Relaxed surfaces of SrCu2SiSe4 (I-42m)

Miller indices refer to the conventional cell with roughly a = 6.6 Å, c = 8.5 Å. A slab's termination, or an adsorbate's site, needn't be the most stable one. Unless it was free, the lattice is the bulk crystal's, which may come from another functional.

A (001) slab (6 Cu, 12 Se, 3 Si and 3 Sr atoms), relaxed in r2SCAN:
24
Lattice="6.5598 0 0 0 6.5598 0 0 0 28.1946" pbc="T T F"
Se 1.863 2.014 8.448
Se 4.697 4.546 8.448
Cu 0 3.28 8.883
Si 3.28 3.28 9.694
Sr 0 0 10.064
Se 4.533 1.989 11.135
Se 2.027 4.571 11.135
Cu 0 3.28 11.657
Cu 3.28 0 12.013
Se 1.304 1.309 12.769
Se 5.255 5.251 12.769
Si 0 0 14.097
Sr 3.28 3.28 14.097
Se 5.255 1.309 15.426
Se 1.304 5.251 15.426
Cu 3.28 0 16.182
Cu 0 3.28 16.537
Se 2.027 1.989 17.059
Se 4.533 4.571 17.059
Sr 0 0 18.131
Si 3.28 3.28 18.501
Cu 0 3.28 19.311
Se 4.697 2.014 19.746
Se 1.863 4.546 19.746

A (100) slab (8 Cu, 16 Se, 4 Si and 4 Sr atoms), relaxed in r2SCAN with the first 12 atoms held:
32
Lattice="6.5598 0 0 0 8.5297 0 0 0 27.8443" pbc="T T F"
Si 3.28 0 12.282
Cu 0 2.132 12.282
Sr 3.28 4.265 12.282
Cu 0 6.397 12.282
Se 1.978 1.335 13.584
Se 4.582 7.194 13.584
Se 5.258 2.93 14.26
Se 1.302 5.6 14.26
Sr 0 0 15.562
Cu 3.28 2.132 15.562
Si 0 4.265 15.562
Cu 3.28 6.397 15.562
Se 5.241 2.836 7.607
Se 1.319 5.694 7.607
Si 0 4.265 8.77
Sr 0 0 9.003
Cu 3.539 2.902 9.258
Cu 3.02 5.628 9.258
Se 1.338 2.925 10.148
Se 5.222 5.605 10.148
Se 4.63 1.331 11
Se 1.93 7.198 11
Se 1.35 2.934 16.844
Se 5.21 5.596 16.844
Se 4.617 1.34 17.696
Se 1.942 7.19 17.696
Cu 0.26 1.363 18.586
Cu 6.3 7.166 18.586
Sr 3.28 4.265 18.842
Si 3.28 0 19.074
Se 1.961 1.429 20.237
Se 4.599 7.101 20.237

A (101) slab (12 Cu, 24 Se, 6 Si and 6 Sr atoms), relaxed in r2SCAN with the first 22 atoms held:
48
Lattice="6.5598 0 0 0 10.7605 0 0 0 30.9998" pbc="T T F"
Se 5.258 3.645 12.146
Se 1.978 9.026 12.146
Sr 3.28 1.381 12.9
Sr 0 6.761 12.9
Se 1.978 4.497 13.654
Se 5.258 9.878 13.654
Cu 0 3.072 14.2
Cu 3.28 8.452 14.2
Se 1.302 1.234 15.282
Se 4.582 6.614 15.282
Si 3.28 4.762 15.5
Si 0 10.142 15.5
Se 4.582 2.91 15.718
Se 1.302 8.29 15.718
Cu 3.28 1.072 16.8
Cu 0 6.452 16.8
Se 1.978 5.026 17.346
Se 5.258 10.407 17.346
Sr 0 2.762 18.1
Sr 3.28 8.143 18.1
Se 1.978 0.498 18.853
Se 5.258 5.879 18.853
Sr 0.108 0.534 8.308
Se 5.376 3.431 8.356
Se 1.943 8.865 8.386
Cu 3.493 2.985 9.63
Cu 0.301 7.724 9.668
Se 1.42 5.514 10.111
Si 0.054 3.701 10.244
Si 3.285 8.907 10.229
Se 4.571 0.04 10.271
Se 4.697 7.127 10.341
Se 1.563 1.966 10.421
Cu 3.257 4.815 11.492
Cu 6.347 9.68 11.455
Cu 3.067 5.225 19.545
Cu 6.537 10.089 19.508
Se 4.842 2.178 20.578
Se 1.291 4.104 20.728
Se 1.417 7.777 20.659
Si 3.334 0.443 20.756
Si 0.005 5.997 20.771
Se 4.7 9.39 20.889
Cu 3.581 7.18 21.332
Cu 0.213 1.159 21.37
Se 2.096 0.712 22.643
Se 5.223 6.039 22.614
Sr 3.388 3.61 22.692

A (101) slab (16 Cu, 32 Se, 8 Si and 8 Sr atoms), relaxed in r2SCAN with the first 22 atoms held:
64
Lattice="6.5598 0 0 0 10.7605 0 0 0 36.1997" pbc="T T F"
Se 1.302 1.234 15.282
Se 4.582 6.614 15.282
Si 3.28 4.762 15.5
Si 0 10.142 15.5
Se 4.582 2.91 15.718
Se 1.302 8.29 15.718
Cu 3.28 1.072 16.8
Cu 0 6.452 16.8
Se 1.978 5.026 17.346
Se 5.258 10.407 17.346
Sr 0 2.762 18.1
Sr 3.28 8.143 18.1
Se 1.978 0.498 18.853
Se 5.258 5.879 18.853
Cu 3.28 4.453 19.4
Cu 0 9.833 19.4
Se 4.582 2.615 20.481
Se 1.302 7.995 20.481
Si 3.28 0.763 20.7
Si 0 6.143 20.7
Se 1.302 4.291 20.918
Se 4.582 9.671 20.918
Se 5.507 3.77 8.296
Se 2.161 9.288 8.292
Sr 0.242 0.902 8.357
Cu 0.552 8.113 9.581
Cu 3.871 2.854 9.74
Se 1.573 5.896 10.122
Si 0.194 4.097 10.157
Si 3.397 9.375 10.196
Se 4.931 7.681 10.324
Se 4.708 0.501 10.36
Se 1.69 2.355 10.468
Cu 3.135 4.674 11.519
Cu 6.257 9.624 11.466
Se 5.359 4.019 12.043
Se 2.034 9.399 12.079
Sr 0.087 6.872 12.906
Sr 3.36 1.569 13.011
Se 1.929 4.496 13.697
Se 5.182 9.877 13.716
Cu 3.229 8.536 14.237
Cu 6.529 3.162 14.254
Cu 3.249 7.743 21.946
Cu 6.509 2.369 21.963
Se 1.902 1.028 22.484
Se 5.209 6.409 22.502
Sr 0.08 9.336 23.189
Sr 3.366 4.033 23.294
Se 5.314 1.506 24.12
Se 2.079 6.886 24.157
Cu 2.977 1.281 24.733
Cu 6.415 6.232 24.681
Se 4.97 8.55 25.731
Se 1.428 10.404 25.839
Se 1.651 3.224 25.876
Si 0.117 1.53 26.004
Si 3.474 6.809 26.043
Se 4.853 5.009 26.077
Cu 0.591 8.051 26.46
Cu 3.831 2.792 26.619
Sr 3.522 10.003 27.842
Se 5.441 1.617 27.907
Se 2.227 7.135 27.904
